Relaxed structures from a DFT study of these cases:
- the reaction Ti* + HCOOH(g) → Ti(HCOO)* + H* (on O) at a top Ti atom (originally bonded to 5 O) on bare anatase TiO2(101)
- a top Ti atom (originally bonded to 5 O) carrying 1 HCOO (the surface has 1 H on its O atoms) on bare anatase TiO2(101)

They can include metastable forms and reference structures, such as a clean host or a free molecule. Learned potentials proposed many of the starting structures, and made any amorphous part.

A slab (CH2O130Ti64), relaxed in r2SCAN+rVV10 with the first 48 atoms held:
197
Lattice="12.7285 0 0 -3.7716 12.1569 0 0 0 32.5" pbc="T T F"
O 11.499 0.903 6
O 6.255 2.423 6
O 1.01 3.942 6
O 8.494 5.462 6
O 3.249 6.982 6
O -1.995 8.501 6
O 5.488 10.021 6
O 0.244 11.54 6
O 8.688 0.63 6.66
O 3.443 2.15 6.66
O 10.927 3.67 6.66
O 5.682 5.189 6.66
O 0.438 6.709 6.66
O 7.922 8.229 6.66
O 2.677 9.748 6.66
O -2.568 11.268 6.66
Ti 2.732 0.33 6.878
Ti 10.216 1.849 6.878
Ti 4.971 3.369 6.878
Ti -0.273 4.889 6.878
Ti 7.211 6.408 6.878
Ti 1.966 7.928 6.878
Ti 9.45 9.448 6.878
Ti 4.205 10.967 6.878
Ti 12.449 0.203 7.408
O 1.151 1.494 7.402
Ti 7.205 1.722 7.408
O 8.635 3.014 7.402
Ti 1.96 3.242 7.408
O 3.39 4.533 7.402
Ti 9.444 4.762 7.408
O -1.854 6.053 7.402
Ti 4.199 6.281 7.408
O 5.63 7.573 7.402
Ti -1.045 7.801 7.408
O 0.385 9.092 7.402
Ti 6.439 9.32 7.408
O 7.869 10.612 7.402
Ti 1.194 10.84 7.408
O 2.624 12.132 7.402
O 10.98 1.286 8.378
O 5.735 2.806 8.378
O 0.491 4.326 8.378
O 7.974 5.845 8.378
O 2.73 7.365 8.378
O -2.515 8.884 8.378
O 4.969 10.404 8.378
O -0.276 11.924 8.378
O 7.547 1.465 9.448
O 2.3 2.988 9.45
O 9.792 4.511 9.447
O 4.539 6.033 9.443
O -0.696 7.546 9.463
O 6.782 9.072 9.451
O 1.541 10.582 9.462
O -3.708 12.109 9.451
Ti 11.386 0.986 10.322
Ti 6.134 2.499 10.32
Ti 0.896 4.029 10.323
Ti 8.387 5.557 10.32
Ti 3.119 7.076 10.303
Ti -2.093 8.579 10.32
Ti 5.371 10.104 10.323
Ti 0.141 11.61 10.319
O 4.698 1.22 10.382
O -0.548 2.747 10.378
O 6.94 4.264 10.373
O 1.693 5.786 10.384
O 9.182 7.306 10.382
O 3.929 8.822 10.384
O -1.31 10.342 10.384
O 6.168 11.863 10.379
O 2.373 0.593 10.93
O 9.855 2.115 10.93
O 4.611 3.63 10.914
O -0.629 5.152 10.944
O 6.856 6.675 10.92
O 1.609 8.189 10.943
O 9.092 9.714 10.927
O 3.847 11.228 10.945
Ti 8.43 0.822 10.987
Ti 3.18 2.332 10.987
Ti 10.669 3.859 10.984
Ti 5.44 5.369 10.962
Ti 0.181 6.894 11.032
Ti 7.669 8.429 10.989
Ti 2.425 9.937 11.033
Ti -2.825 11.458 10.99
O 12.235 0.36 11.846
O 6.992 1.874 11.843
O 1.751 3.4 11.846
O 9.241 4.922 11.84
O 3.981 6.441 11.838
O 6.223 9.472 11.846
O -1.254 7.958 11.855
O 0.984 10.994 11.854
O 5.758 5.129 12.916
O 8.771 0.57 12.956
O 3.523 2.101 12.955
O 11.01 3.607 12.955
O 0.527 6.656 12.996
O 7.999 8.181 12.958
O 2.753 9.676 12.995
O -2.495 11.211 12.956
Ti 4.279 6.219 13.73
Ti 12.575 0.108 13.814
Ti 7.326 1.61 13.81
Ti 2.083 3.155 13.81
O 8.156 3.369 13.846
Ti 9.592 4.685 13.805
Ti -0.893 7.701 13.818
Ti 6.556 9.224 13.813
Ti 1.338 10.726 13.816
O 5.901 0.332 13.87
O 0.655 1.86 13.871
O 2.89 4.906 13.886
O 10.391 6.421 13.874
O 5.122 7.935 13.886
O -0.109 9.457 13.878
O 7.372 10.973 13.874
O 11.062 1.224 14.437
O 5.827 2.739 14.418
O 0.569 4.262 14.423
Ti 6.655 4.479 14.397
O 8.065 5.789 14.38
O -2.436 8.828 14.423
O 5.049 10.344 14.423
O -0.2 11.868 14.412
Ti 4.367 1.451 14.476
Ti -0.87 2.98 14.48
O 2.82 7.295 14.491
Ti 8.862 7.556 14.48
Ti -1.633 10.581 14.479
Ti 5.85 12.097 14.48
Ti 1.374 6.006 14.596
Ti 3.624 9.058 14.6
O 8.202 0.975 15.349
O 2.962 2.507 15.349
O 10.455 4.034 15.349
O 5.219 5.523 15.275
O -0.06 7.078 15.379
O 7.428 8.567 15.354
O 2.177 10.114 15.377
O -3.05 11.625 15.35
O 4.756 1.166 16.422
O -0.472 2.705 16.438
O 7.045 4.264 16.379
O 9.237 7.243 16.426
O -1.243 10.298 16.423
O 6.231 11.798 16.432
O 1.673 5.675 16.5
O 4.025 8.863 16.501
Ti 5.409 5.385 17.133
O 9.32 2.511 17.344
Ti 8.523 0.719 17.393
O 1.858 0.972 17.401
Ti 3.287 2.28 17.387
Ti 10.802 3.796 17.394
O 4.112 4.001 17.399
O -1.162 5.523 17.43
Ti 0.303 6.815 17.402
O 6.365 6.998 17.448
Ti 7.748 8.326 17.4
O 1.098 8.568 17.414
Ti 2.539 9.846 17.4
O 8.569 10.087 17.388
Ti -2.724 11.373 17.389
O 3.333 11.624 17.416
O 3.943 6.468 17.598
Ti 7.827 3.638 17.824
Ti 5.515 0.612 17.921
Ti 0.287 2.126 17.936
Ti 10.005 6.714 17.93
Ti -0.483 9.736 17.924
Ti 7 11.241 17.93
O 7.057 1.856 18.133
Ti 2.533 5.183 18.117
O -1.211 7.922 18.134
Ti 4.748 8.186 18.128
O 1.031 10.968 18.144
O 12.296 0.31 18.15
O 1.813 3.347 18.179
O 9.262 4.87 18.158
O 6.289 9.418 18.17
O 9.488 0.056 18.801
O 4.268 1.608 18.805
O 11.709 3.068 18.806
O 6.357 4.498 18.822
O 8.721 7.652 18.807
O -1.779 10.676 18.799
O 1.195 6.164 18.857
O 3.425 9.199 18.855
H 5.73 3.891 19.242
O 3.557 5.336 19.912
O 4.843 7.2 19.929
C 4.362 6.155 20.434
H 4.691 5.92 21.456

A slab (CH2O130Ti64), relaxed in r2SCAN+rVV10 with the first 48 atoms held:
197
Lattice="12.7285 0 0 -3.7716 12.1569 0 0 0 32.5" pbc="T T F"
O 11.499 0.903 6
O 6.255 2.423 6
O 1.01 3.942 6
O 8.494 5.462 6
O 3.249 6.982 6
O -1.995 8.501 6
O 5.488 10.021 6
O 0.244 11.54 6
O 8.688 0.63 6.66
O 3.443 2.15 6.66
O 10.927 3.67 6.66
O 5.682 5.189 6.66
O 0.438 6.709 6.66
O 7.922 8.229 6.66
O 2.677 9.748 6.66
O -2.568 11.268 6.66
Ti 2.732 0.33 6.878
Ti 10.216 1.849 6.878
Ti 4.971 3.369 6.878
Ti -0.273 4.889 6.878
Ti 7.211 6.408 6.878
Ti 1.966 7.928 6.878
Ti 9.45 9.448 6.878
Ti 4.205 10.967 6.878
Ti 12.449 0.203 7.408
O 1.151 1.494 7.402
Ti 7.205 1.722 7.408
O 8.635 3.014 7.402
Ti 1.96 3.242 7.408
O 3.39 4.533 7.402
Ti 9.444 4.762 7.408
O -1.854 6.053 7.402
Ti 4.199 6.281 7.408
O 5.63 7.573 7.402
Ti -1.045 7.801 7.408
O 0.385 9.092 7.402
Ti 6.439 9.32 7.408
O 7.869 10.612 7.402
Ti 1.194 10.84 7.408
O 2.624 12.132 7.402
O 10.98 1.286 8.378
O 5.735 2.806 8.378
O 0.491 4.326 8.378
O 7.974 5.845 8.378
O 2.73 7.365 8.378
O -2.515 8.884 8.378
O 4.969 10.404 8.378
O -0.276 11.924 8.378
O 7.549 1.465 9.449
O 2.299 2.988 9.45
O 9.792 4.51 9.448
O 4.537 6.034 9.444
O 6.782 9.073 9.449
O -3.709 12.108 9.45
O -0.695 7.546 9.463
O 1.541 10.582 9.463
Ti 11.383 0.987 10.322
Ti 6.137 2.5 10.32
Ti 0.895 4.026 10.322
Ti 8.384 5.552 10.32
Ti 3.13 7.074 10.314
Ti -2.102 8.584 10.31
Ti 5.371 10.106 10.322
Ti 0.142 11.612 10.32
O 4.698 1.22 10.382
O -0.548 2.747 10.378
O 6.94 4.263 10.375
O 1.69 5.787 10.381
O 9.183 7.306 10.381
O 3.93 8.824 10.384
O -1.309 10.339 10.385
O 6.168 11.864 10.378
O 2.372 0.592 10.927
O 9.855 2.115 10.935
O 4.611 3.63 10.913
O -0.629 5.153 10.947
O 6.855 6.675 10.914
O 1.609 8.19 10.948
O 9.094 9.712 10.925
O 3.847 11.228 10.946
Ti 8.428 0.822 10.991
Ti 3.182 2.334 10.988
Ti 10.668 3.86 10.99
Ti 5.433 5.372 10.968
Ti 0.191 6.89 11.018
Ti 7.666 8.424 10.988
Ti 2.424 9.937 11.031
Ti -2.825 11.461 10.989
O 12.235 0.361 11.844
O 6.99 1.871 11.842
O 1.752 3.405 11.846
O 9.241 4.925 11.841
O 3.98 6.438 11.843
O 6.224 9.475 11.844
O -1.253 7.954 11.852
O 0.984 10.995 11.854
O 5.76 5.132 12.909
O 8.769 0.57 12.961
O 3.517 2.098 12.953
O 11.01 3.612 12.959
O 0.53 6.654 13.005
O 7.995 8.175 12.953
O 2.753 9.676 12.997
O -2.495 11.214 12.955
Ti 12.569 0.11 13.812
Ti 7.33 1.616 13.811
Ti 2.078 3.146 13.81
O 8.158 3.366 13.842
Ti 9.582 4.676 13.81
Ti 4.312 6.213 13.771
Ti -0.921 7.717 13.773
Ti 6.558 9.234 13.809
Ti 1.337 10.73 13.819
O 5.903 0.329 13.875
O 0.652 1.862 13.868
O 2.883 4.911 13.896
O 10.392 6.421 13.879
O 5.122 7.941 13.884
O -0.116 9.459 13.871
O 7.368 10.98 13.868
O 11.06 1.226 14.435
O 5.819 2.74 14.391
O 0.569 4.264 14.435
Ti 6.638 4.484 14.405
O 8.062 5.788 14.384
O -2.439 8.83 14.414
O 5.049 10.347 14.426
O -0.2 11.868 14.416
Ti 4.371 1.454 14.475
Ti -0.875 2.982 14.49
O 2.826 7.292 14.515
Ti 8.853 7.552 14.479
Ti -1.635 10.588 14.479
Ti 5.844 12.101 14.493
Ti 1.392 5.997 14.573
Ti 3.621 9.058 14.594
O 2.961 2.504 15.344
O 5.235 5.519 15.271
O 7.44 8.589 15.343
O -3.056 11.625 15.347
O 8.202 0.985 15.356
O 10.443 4.027 15.352
O -0.067 7.103 15.38
O 2.167 10.105 15.378
O 4.771 1.186 16.418
O -0.478 2.702 16.436
O 7.025 4.219 16.364
O 9.228 7.247 16.426
O -1.247 10.299 16.423
O 6.233 11.81 16.441
O 1.631 5.692 16.535
O 4.03 8.882 16.499
Ti 5.548 5.352 17.218
Ti 0.214 6.872 17.262
Ti 8.537 0.758 17.404
O 1.853 0.97 17.375
Ti 3.268 2.251 17.39
O 9.342 2.498 17.389
Ti 10.763 3.783 17.401
O 4.085 4.023 17.382
O -1.176 5.544 17.397
O 6.354 7.058 17.381
Ti 7.755 8.352 17.395
O 1.083 8.568 17.425
Ti 2.546 9.867 17.405
O 8.566 10.101 17.381
Ti -2.737 11.381 17.389
O 3.33 11.624 17.425
O 3.968 6.463 17.591
Ti 5.52 0.625 17.923
Ti 0.286 2.149 17.938
Ti 7.729 3.678 17.908
Ti 9.977 6.693 17.932
Ti -0.486 9.759 17.927
Ti 6.992 11.257 17.945
Ti 2.668 5.159 18.023
O 7.048 1.852 18.146
O -1.213 7.921 18.141
Ti 4.756 8.193 18.1
O 1.027 10.97 18.146
O 12.301 0.318 18.162
O 1.82 3.342 18.163
O 9.276 4.873 18.16
O 6.29 9.434 18.185
O 6.432 4.635 18.714
O 9.485 0.063 18.816
O 4.227 1.569 18.796
O 11.721 3.094 18.81
O 8.708 7.661 18.806
O -1.786 10.686 18.801
O 1.152 6.156 18.883
O 3.41 9.171 18.853
H 1.237 6.575 19.743
O 3.463 5.395 19.897
O 4.883 7.162 19.902
C 4.379 6.122 20.387
H 4.764 5.801 21.364

A slab (CH2O130Ti64), relaxed in r2SCAN+rVV10 with the first 48 atoms held:
197
Lattice="12.7285 0 0 -3.7716 12.1569 0 0 0 32.5" pbc="T T F"
O 11.499 0.903 6
O 6.255 2.423 6
O 1.01 3.942 6
O 8.494 5.462 6
O 3.249 6.982 6
O -1.995 8.501 6
O 5.488 10.021 6
O 0.244 11.54 6
O 8.688 0.63 6.66
O 3.443 2.15 6.66
O 10.927 3.67 6.66
O 5.682 5.189 6.66
O 0.438 6.709 6.66
O 7.922 8.229 6.66
O 2.677 9.748 6.66
O -2.568 11.268 6.66
Ti 2.732 0.33 6.878
Ti 10.216 1.849 6.878
Ti 4.971 3.369 6.878
Ti -0.273 4.889 6.878
Ti 7.211 6.408 6.878
Ti 1.966 7.928 6.878
Ti 9.45 9.448 6.878
Ti 4.205 10.967 6.878
Ti 12.449 0.203 7.408
O 1.151 1.494 7.402
Ti 7.205 1.722 7.408
O 8.635 3.014 7.402
Ti 1.96 3.242 7.408
O 3.39 4.533 7.402
Ti 9.444 4.762 7.408
O -1.854 6.053 7.402
Ti 4.199 6.281 7.408
O 5.63 7.573 7.402
Ti -1.045 7.801 7.408
O 0.385 9.092 7.402
Ti 6.439 9.32 7.408
O 7.869 10.612 7.402
Ti 1.194 10.84 7.408
O 2.624 12.132 7.402
O 10.98 1.286 8.378
O 5.735 2.806 8.378
O 0.491 4.326 8.378
O 7.974 5.845 8.378
O 2.73 7.365 8.378
O -2.515 8.884 8.378
O 4.969 10.404 8.378
O -0.276 11.924 8.378
O 9.789 4.506 9.446
O -0.698 7.55 9.449
O 6.777 9.072 9.444
O -3.706 12.112 9.45
O 7.55 1.464 9.462
O 2.303 2.991 9.451
O 4.54 6.028 9.451
O 1.543 10.585 9.463
Ti 11.384 0.985 10.322
Ti 6.155 2.488 10.318
Ti 0.896 4.026 10.323
Ti 8.378 5.545 10.32
Ti 3.128 7.074 10.311
Ti -2.104 8.595 10.32
Ti 5.367 10.11 10.314
Ti 0.148 11.616 10.319
O 4.702 1.223 10.385
O -0.548 2.745 10.378
O 6.937 4.26 10.38
O 1.693 5.787 10.379
O 9.18 7.303 10.376
O 3.931 8.823 10.385
O -1.308 10.345 10.381
O 6.17 11.861 10.386
O 2.375 0.596 10.929
O 9.858 2.11 10.94
O 4.612 3.632 10.928
O -0.633 5.153 10.933
O 6.852 6.668 10.92
O 1.61 8.191 10.942
O 9.094 9.715 10.914
O 3.848 11.229 10.945
Ti 8.437 0.816 11.034
Ti 3.186 2.339 10.989
Ti 10.668 3.858 10.983
Ti 5.427 5.364 10.98
Ti 0.176 6.898 10.99
Ti 7.674 8.414 10.971
Ti 2.424 9.935 11.036
Ti -2.819 11.466 10.989
O 12.235 0.357 11.846
O 1.748 3.399 11.846
O 9.232 4.91 11.839
O 3.988 6.442 11.845
O -1.249 7.964 11.842
O 6.22 9.476 11.843
O 6.997 1.879 11.854
O 0.984 10.995 11.854
O 8.005 8.177 12.914
O 8.767 0.56 12.991
O 3.521 2.099 12.959
O 11.008 3.604 12.954
O 5.753 5.134 12.957
O 0.519 6.651 12.959
O 2.765 9.693 12.996
O -2.494 11.211 12.953
Ti 12.57 0.108 13.81
Ti 7.349 1.598 13.815
Ti 2.085 3.149 13.814
Ti 9.58 4.669 13.804
Ti 4.294 6.215 13.761
O 10.399 6.408 13.841
Ti -0.907 7.723 13.81
Ti 6.544 9.242 13.771
Ti 1.347 10.734 13.817
O 5.898 0.342 13.871
O 0.656 1.859 13.872
O 8.139 3.373 13.875
O 2.891 4.903 13.868
O 5.129 7.938 13.891
O -0.097 9.459 13.878
O 7.368 10.973 13.893
O 11.062 1.226 14.428
O 5.818 2.748 14.439
O 0.57 4.263 14.428
O 8.061 5.782 14.381
O 2.806 7.303 14.426
Ti 8.875 7.53 14.416
O -2.425 8.826 14.395
O -0.198 11.87 14.414
Ti 4.376 1.46 14.479
Ti -0.871 2.978 14.48
Ti 6.63 4.475 14.451
Ti 1.361 6.019 14.487
O 5.062 10.332 14.487
Ti -1.626 10.596 14.479
Ti 3.621 9.053 14.609
Ti 5.867 12.09 14.598
O 10.453 4.033 15.347
O 7.462 8.544 15.283
O -3.044 11.628 15.346
O 8.182 0.985 15.371
O 2.965 2.515 15.355
O 5.179 5.542 15.354
O -0.045 7.066 15.357
O 2.183 10.124 15.379
O 4.754 1.161 16.426
O -0.483 2.692 16.436
O 7.028 4.276 16.425
O 1.752 5.724 16.433
O 9.26 7.244 16.37
O -1.247 10.291 16.422
O 3.925 8.73 16.5
O 6.253 11.891 16.495
Ti 5.45 5.392 17.238
Ti 7.756 8.37 17.232
Ti 8.549 0.704 17.398
O 1.861 0.976 17.399
Ti 3.288 2.259 17.391
O 9.325 2.52 17.359
Ti 10.808 3.809 17.393
O 4.1 4.011 17.423
O -1.15 5.528 17.401
Ti 0.278 6.834 17.398
O 6.366 7.001 17.428
O 1.084 8.566 17.42
Ti 2.537 9.833 17.405
O 8.589 10.086 17.38
Ti -2.738 11.371 17.391
O 3.336 11.608 17.42
O 6.207 9.481 17.619
Ti 7.842 3.615 17.845
Ti 5.528 0.606 17.92
Ti 0.275 2.114 17.935
Ti 2.498 5.166 17.936
Ti 9.968 6.729 17.914
Ti -0.489 9.748 17.928
O 7.048 1.861 18.139
O 4.047 6.393 18.125
O -1.208 7.913 18.139
Ti 4.811 8.252 18.132
O 1.029 10.964 18.146
Ti 6.994 11.2 18.119
O 12.302 0.306 18.171
O 1.805 3.347 18.161
O 9.271 4.88 18.157
O 8.686 7.679 18.728
O 9.444 0.083 18.847
O 4.268 1.595 18.807
O 11.719 3.084 18.805
O 1.227 6.124 18.811
O -1.781 10.681 18.801
O 6.404 4.508 18.876
O 3.438 9.198 18.857
H 5.804 3.931 19.364
O 5.783 8.402 19.932
O 7.123 10.227 19.918
C 6.662 9.166 20.415
H 7.073 8.873 21.39

A slab (CH2O130Ti64), relaxed in r2SCAN+rVV10 with the first 48 atoms held:
197
Lattice="12.7285 0 0 -3.7716 12.1569 0 0 0 32.5" pbc="T T F"
O 11.499 0.903 6
O 6.255 2.423 6
O 1.01 3.942 6
O 8.494 5.462 6
O 3.249 6.982 6
O -1.995 8.501 6
O 5.488 10.021 6
O 0.244 11.54 6
O 8.688 0.63 6.66
O 3.443 2.15 6.66
O 10.927 3.67 6.66
O 5.682 5.189 6.66
O 0.438 6.709 6.66
O 7.922 8.229 6.66
O 2.677 9.748 6.66
O -2.568 11.268 6.66
Ti 2.732 0.33 6.878
Ti 10.216 1.849 6.878
Ti 4.971 3.369 6.878
Ti -0.273 4.889 6.878
Ti 7.211 6.408 6.878
Ti 1.966 7.928 6.878
Ti 9.45 9.448 6.878
Ti 4.205 10.967 6.878
Ti 12.449 0.203 7.408
O 1.151 1.494 7.402
Ti 7.205 1.722 7.408
O 8.635 3.014 7.402
Ti 1.96 3.242 7.408
O 3.39 4.533 7.402
Ti 9.444 4.762 7.408
O -1.854 6.053 7.402
Ti 4.199 6.281 7.408
O 5.63 7.573 7.402
Ti -1.045 7.801 7.408
O 0.385 9.092 7.402
Ti 6.439 9.32 7.408
O 7.869 10.612 7.402
Ti 1.194 10.84 7.408
O 2.624 12.132 7.402
O 10.98 1.286 8.378
O 5.735 2.806 8.378
O 0.491 4.326 8.378
O 7.974 5.845 8.378
O 2.73 7.365 8.378
O -2.515 8.884 8.378
O 4.969 10.404 8.378
O -0.276 11.924 8.378
O 2.303 2.99 9.447
O 9.788 4.508 9.449
O 4.541 6.029 9.449
O -0.699 7.549 9.449
O 6.781 9.071 9.449
O -3.707 12.108 9.447
O 7.549 1.467 9.45
O 1.543 10.584 9.461
Ti 11.385 0.987 10.321
Ti 6.14 2.504 10.323
Ti 0.896 4.027 10.321
Ti 8.379 5.545 10.321
Ti 3.135 7.068 10.321
Ti -2.106 8.588 10.322
Ti 5.37 10.107 10.319
Ti 0.146 11.614 10.322
O 4.702 1.221 10.382
O -0.548 2.746 10.379
O 6.938 4.263 10.38
O 1.694 5.784 10.38
O 9.178 7.304 10.379
O 3.934 8.823 10.384
O -1.307 10.342 10.382
O 6.171 11.862 10.38
O 2.375 0.593 10.924
O 9.857 2.112 10.933
O 4.613 3.631 10.926
O -0.631 5.153 10.933
O 6.852 6.672 10.922
O 1.61 8.191 10.939
O 9.094 9.712 10.926
O 3.848 11.228 10.939
Ti 8.429 0.822 10.991
Ti 3.183 2.335 10.984
Ti 10.669 3.861 10.988
Ti 5.425 5.377 10.985
Ti 0.179 6.9 10.988
Ti 7.668 8.417 10.98
Ti 2.425 9.933 11.023
Ti -2.821 11.462 10.984
O 12.242 0.358 11.842
O 6.996 1.874 11.845
O 1.751 3.394 11.842
O 9.234 4.917 11.844
O 3.991 6.441 11.846
O -1.251 7.957 11.844
O 6.225 9.473 11.846
O 0.992 10.991 11.857
O 5.766 5.132 12.946
O 8.001 8.167 12.943
O -2.482 11.212 12.949
O 8.768 0.563 12.959
O 3.524 2.087 12.95
O 11.007 3.609 12.954
O 0.526 6.653 12.957
O 2.772 9.678 12.993
Ti 12.582 0.106 13.807
Ti 7.334 1.62 13.816
Ti 2.092 3.144 13.807
Ti 9.574 4.663 13.811
Ti 4.325 6.19 13.803
Ti -0.905 7.711 13.813
Ti 6.555 9.232 13.791
Ti 1.352 10.727 13.82
O 5.913 0.327 13.878
O 0.661 1.854 13.868
O 8.148 3.371 13.864
O 2.896 4.897 13.862
O 10.389 6.413 13.862
O 5.143 7.931 13.892
O -0.093 9.451 13.876
O 7.375 10.974 13.863
O 11.067 1.223 14.416
O 5.821 2.738 14.408
O 0.575 4.26 14.413
O 8.062 5.781 14.416
O -2.424 8.825 14.401
O -0.186 11.859 14.417
Ti 4.376 1.452 14.474
Ti -0.865 2.98 14.478
Ti 6.62 4.492 14.464
Ti 1.372 6.015 14.481
O 2.823 7.295 14.456
Ti 8.872 7.536 14.451
O 5.062 10.335 14.453
Ti -1.622 10.585 14.472
Ti 5.855 12.101 14.484
Ti 3.629 9.044 14.579
O 2.971 2.496 15.343
O 10.452 4.018 15.35
O 5.204 5.52 15.335
O 7.462 8.584 15.334
O -3.039 11.614 15.342
O 8.213 0.981 15.355
O -0.038 7.062 15.353
O 2.205 10.095 15.38
O 4.783 1.163 16.42
O -0.467 2.686 16.423
O 7.014 4.196 16.409
O 1.743 5.699 16.422
O 9.273 7.261 16.401
O -1.227 10.28 16.419
O 6.267 11.832 16.425
O 4.02 8.759 16.513
Ti 5.526 5.308 17.35
O 6.34 7.049 17.341
Ti 7.73 8.35 17.307
Ti 8.551 0.736 17.4
O 1.876 0.957 17.377
Ti 3.311 2.242 17.388
O 9.356 2.488 17.401
Ti 10.783 3.768 17.393
O 4.111 3.987 17.381
O -1.148 5.528 17.393
Ti 0.301 6.811 17.398
O 1.113 8.549 17.415
Ti 2.563 9.837 17.408
O 8.601 10.08 17.38
Ti -2.698 11.362 17.386
O 3.358 11.598 17.411
Ti 5.542 0.598 17.92
Ti 0.299 2.122 17.921
Ti 7.763 3.656 17.918
Ti 2.524 5.144 17.914
Ti 10.018 6.689 17.893
Ti -0.461 9.725 17.919
Ti 7.027 11.258 17.919
O 7.068 1.829 18.149
O 9.3 4.871 18.14
O 4.034 6.364 18.089
O -1.191 7.901 18.147
Ti 4.776 8.188 18.121
O 6.317 9.442 18.104
O 1.056 10.943 18.14
O 12.328 0.302 18.158
O 1.828 3.326 18.158
O 9.508 0.034 18.804
O 4.257 1.545 18.799
O 11.74 3.073 18.798
O 6.487 4.629 18.782
O 1.246 6.097 18.8
O 8.675 7.602 18.784
O -1.751 10.665 18.797
O 3.456 9.185 18.865
H 7.863 7.252 20.012
O 5.443 7.616 20.052
O 7.427 6.972 20.899
C 6.151 7.139 20.934
H 5.706 6.816 21.881
